Relaxed point defects in Na2TaAuO4 (C2/c)

Each is one defect in a periodic cell, named by the atoms that it adds and removes. Nearby atoms may have rearranged, and its site needn't be the most stable one. Unless it was free, the lattice is the bulk crystal's, which may come from another functional.

One Na vacancy (Au36Na71O144Ta36, charge -1), loosely relaxed in r2SCAN:
287
Lattice="-0.28 0 16.3322 -11.7117 -10.0118 5.4653 11.7117 -10.0118 -5.4653" pbc="T T T"
Ta 9.029 -10.942 -3.229
O 10.047 -9.374 -2.204
O 3.881 -11.13 -1.542
Au 5.894 -10.857 -1.457
O 7.94 -10.636 -1.539
O 3.879 -4.466 -1.545
Au 5.778 -14.184 -1.276
Au 5.778 -7.526 -1.315
O 3.741 -13.944 -1.193
O 7.789 -7.805 -1.241
O 3.732 -7.297 -1.216
O 1.617 -12.691 -0.554
O 1.623 -6.028 -0.567
Ta 8.991 -9.067 -0.525
O 1.547 -15.562 -0.298
O 1.481 -8.896 -0.26
O 1.479 -2.236 -0.26
Na 2.843 -17.467 0.543
Ta 2.629 -14.276 0.495
Na 2.897 -10.797 0.493
O 10.01 -10.635 0.529
Ta 2.645 -7.594 0.472
Na 2.893 -4.137 0.491
O 3.839 -15.534 1.217
O 7.907 -9.359 1.171
O 3.848 -8.86 1.176
Au 5.861 -9.132 1.257
Na -0.025 -19.117 1.365
Na -0.026 -12.51 1.365
Au 5.746 -12.455 1.426
Na -0.024 -9.349 1.361
Na -0.023 -5.834 1.36
Au 5.73 -5.807 1.427
Na -0.023 -2.661 1.361
O 3.712 -12.674 1.518
O 7.755 -12.191 1.504
O 3.685 -6.036 1.509
Na -2.888 -17.467 2.18
Ta -2.675 -14.276 2.228
O 1.615 -13.924 2.171
Ta 8.95 -10.917 2.211
Na -2.95 -10.798 2.228
Ta -2.692 -7.593 2.25
O 1.581 -7.31 2.157
Na -2.938 -4.137 2.231
O 1.482 -17.855 2.508
O 1.446 -11.086 2.464
O 1.435 -4.44 2.463
O -1.592 -15.561 3.021
O -1.529 -8.897 2.981
O -1.525 -2.237 2.983
Na 2.781 -15.905 3.208
Ta 2.61 -12.396 3.191
Na 2.86 -9.196 3.214
Ta 2.597 -5.744 3.197
Na 2.856 -2.543 3.219
O -1.665 -12.69 3.277
O 9.959 -9.353 3.256
O -1.67 -6.028 3.289
Na -0.161 -17.207 3.865
O -3.788 -13.943 3.916
O 3.807 -11.123 3.917
O 7.854 -10.625 3.894
O -3.778 -7.297 3.938
O 3.797 -4.476 3.905
Au -5.825 -14.184 3.999
Na -0.029 -14.202 3.973
Au 5.812 -10.847 3.989
O -7.835 -7.806 3.964
Au -5.824 -7.528 4.037
Au 5.68 -14.203 4.148
Na -0.064 -10.675 4.082
Na -0.067 -7.512 4.08
Au 5.688 -7.521 4.149
Na -0.067 -3.993 4.084
Na -0.057 -0.835 4.074
O 3.639 -13.973 4.231
Au -5.941 -10.857 4.18
O 7.699 -7.797 4.227
O 3.642 -7.299 4.235
O -3.929 -11.129 4.265
O -7.987 -10.637 4.261
O -3.926 -4.466 4.267
Na -3.011 -15.863 4.92
O 1.539 -12.691 4.879
O -10.093 -9.372 4.927
Ta 8.891 -9.074 4.941
O 1.533 -6.029 4.879
Na -2.976 -2.522 4.939
Ta -2.729 -12.415 4.952
Na -2.983 -9.201 4.951
Ta -2.733 -5.739 4.973
O 1.382 -15.562 5.167
O 1.39 -8.898 5.186
O 1.393 -2.246 5.196
O -1.551 -17.774 5.653
O -1.571 -11.108 5.698
O -1.569 -4.437 5.707
Na 2.774 -17.482 5.938
Ta 2.542 -14.266 5.907
Na 2.809 -10.805 5.942
Ta 2.551 -7.595 5.922
Na 2.815 -4.134 5.941
O -1.719 -13.979 5.999
Ta -9.076 -10.941 5.952
O 9.904 -10.649 5.972
O -1.713 -7.31 6.008
O 3.735 -15.543 6.624
O -3.82 -12.712 6.649
O -7.875 -12.22 6.647
O 7.798 -9.376 6.62
O 3.746 -8.866 6.632
Au -5.863 -12.489 6.732
Au 5.756 -9.143 6.709
O -3.819 -6.035 6.659
Na -0.093 -19.157 6.765
Na -0.135 -16.023 6.758
Na -0.113 -12.51 6.786
Na -0.115 -9.349 6.803
Au -5.865 -5.799 6.754
Na -0.113 -5.833 6.802
Na -0.115 -2.669 6.805
Au 5.629 -12.493 6.863
O 7.636 -12.217 6.929
Au -5.974 -9.155 6.901
Au 5.64 -5.805 6.877
O -3.972 -15.544 6.972
O 3.586 -12.712 6.961
O -8.013 -9.398 6.979
O -3.967 -8.868 6.986
O 3.593 -6.036 6.958
O 1.481 -13.983 7.599
O -10.127 -10.678 7.635
O 1.484 -7.308 7.601
Na -3.013 -17.475 7.656
Ta -2.776 -14.268 7.679
Ta 8.837 -10.949 7.651
Na -3.02 -10.812 7.663
Ta -2.775 -7.594 7.691
Na -3.033 -4.12 7.667
O 1.337 -17.781 7.907
O 1.333 -11.111 7.904
O 1.339 -4.437 7.906
O -1.614 -15.576 8.411
O -1.613 -8.899 8.426
O -1.612 -2.218 8.418
Ta 2.488 -12.421 8.641
Ta 2.501 -5.738 8.643
Na 2.743 -15.873 8.661
O -1.755 -12.707 8.728
O 9.825 -9.407 8.689
Na 2.751 -9.204 8.662
Ta -9.079 -9.111 8.684
O -1.758 -6.025 8.731
Na 2.747 -2.523 8.682
O 7.724 -10.684 9.327
O -3.862 -13.973 9.372
O 3.678 -11.144 9.356
Au 5.687 -10.893 9.428
O -7.903 -7.818 9.4
O -3.859 -7.3 9.379
O 3.693 -4.466 9.356
Na -0.164 -17.332 9.527
Au -5.905 -14.203 9.456
Na -0.164 -14.19 9.528
Na -0.162 -10.674 9.528
Au -5.9 -7.535 9.472
Na -0.163 -7.511 9.527
Na -0.164 -3.992 9.526
Na -0.165 -0.83 9.528
Au 5.578 -14.204 9.598
Au -6.013 -10.892 9.628
Au 5.576 -7.533 9.583
O 3.535 -13.974 9.682
O -4.004 -11.143 9.699
O -8.05 -10.685 9.728
O 7.581 -7.816 9.656
O 3.535 -7.3 9.675
O -4.02 -4.466 9.699
O 1.429 -12.707 10.327
O 1.432 -6.026 10.323
Na -3.07 -15.873 10.394
Ta -2.814 -12.42 10.414
O -10.15 -9.407 10.366
Na -3.073 -9.205 10.391
Ta 8.754 -9.111 10.371
Ta -2.827 -5.737 10.411
Na -3.075 -2.522 10.373
O 1.287 -15.577 10.644
O 1.288 -8.9 10.628
O 1.284 -2.218 10.636
O -1.664 -17.781 11.147
O -1.666 -4.436 11.148
O -1.658 -11.112 11.151
Na 2.685 -17.476 11.398
Ta 2.449 -14.269 11.376
Ta -9.164 -10.95 11.404
Na 2.694 -10.813 11.392
O 9.8 -10.68 11.42
Ta 2.45 -7.595 11.362
Na 2.705 -4.121 11.387
O -1.808 -13.983 11.456
O -1.811 -7.308 11.452
O 3.645 -15.545 12.082
O -3.913 -12.712 12.093
O -7.963 -12.218 12.126
O 7.688 -9.398 12.076
O 3.642 -8.869 12.068
O -3.92 -6.035 12.095
Au -5.956 -12.493 12.192
Au 5.65 -9.155 12.153
Au -5.966 -5.806 12.178
Na -0.213 -5.834 12.25
Na -0.213 -2.67 12.249
Na -0.234 -19.157 12.29
Na -0.192 -16.023 12.3
Na -0.214 -12.511 12.269
Au 5.536 -12.489 12.323
Na -0.21 -9.348 12.252
Au -6.083 -9.144 12.345
Au 5.539 -5.798 12.302
O -4.062 -15.542 12.431
O 3.493 -12.713 12.406
O 7.548 -12.22 12.407
O -8.124 -9.377 12.436
O -4.072 -8.865 12.421
O 3.493 -6.036 12.395
O 1.387 -7.31 13.045
Na -3.1 -17.481 13.117
Ta -2.869 -14.265 13.148
O 1.392 -13.979 13.056
Na -3.136 -10.804 13.112
O -10.231 -10.649 13.082
Ta -2.878 -7.594 13.132
Na -3.142 -4.133 13.113
O 1.242 -4.438 13.347
O 1.225 -17.774 13.402
O 1.244 -11.108 13.357
O -1.709 -15.562 13.889
O -1.717 -8.898 13.867
O -1.72 -2.246 13.859
Na 2.687 -15.864 14.135
Ta 2.402 -12.416 14.103
Na 2.658 -9.201 14.103
Ta -9.218 -9.074 14.114
Ta 2.407 -5.74 14.081
Na 2.649 -2.523 14.116
O -1.866 -12.691 14.176
O -1.86 -6.029 14.175
O -3.966 -13.973 14.824
O -8.026 -7.798 14.827
O -3.969 -7.298 14.818
Au -6.007 -14.202 14.908
Au -6.015 -7.522 14.905
Na -0.265 -10.677 14.972
Na -0.26 -7.511 14.973
Na -0.26 -3.993 14.969
Na -0.269 -0.835 14.981
Na -0.3 -14.205 15.088
O -4.135 -11.123 15.137
Au -6.14 -10.846 15.065
O -4.123 -4.474 15.149
Na -0.159 -17.214 15.195
O -8.182 -10.625 15.16
Na -3.102 -15.904 15.848
O -10.286 -9.352 15.799
Na -3.187 -9.196 15.84
Na -3.181 -2.542 15.836
Ta -2.939 -12.396 15.863
Ta -2.924 -5.743 15.856
O -1.807 -17.856 16.548
O -1.775 -11.086 16.59
O -1.761 -4.44 16.591
Ta -9.278 -10.917 16.844
O -1.943 -13.923 16.884
O -1.908 -7.31 16.897
O -4.041 -12.675 17.536
O -8.084 -12.191 17.55
O -4.012 -6.035 17.545
Au -6.075 -12.456 17.628
Au -6.057 -5.808 17.627
O -4.165 -15.535 17.839
Au -6.188 -9.133 17.796
O -8.234 -9.36 17.883
O -4.175 -8.859 17.877
O -10.338 -10.635 18.526
Ta -9.317 -9.068 19.58
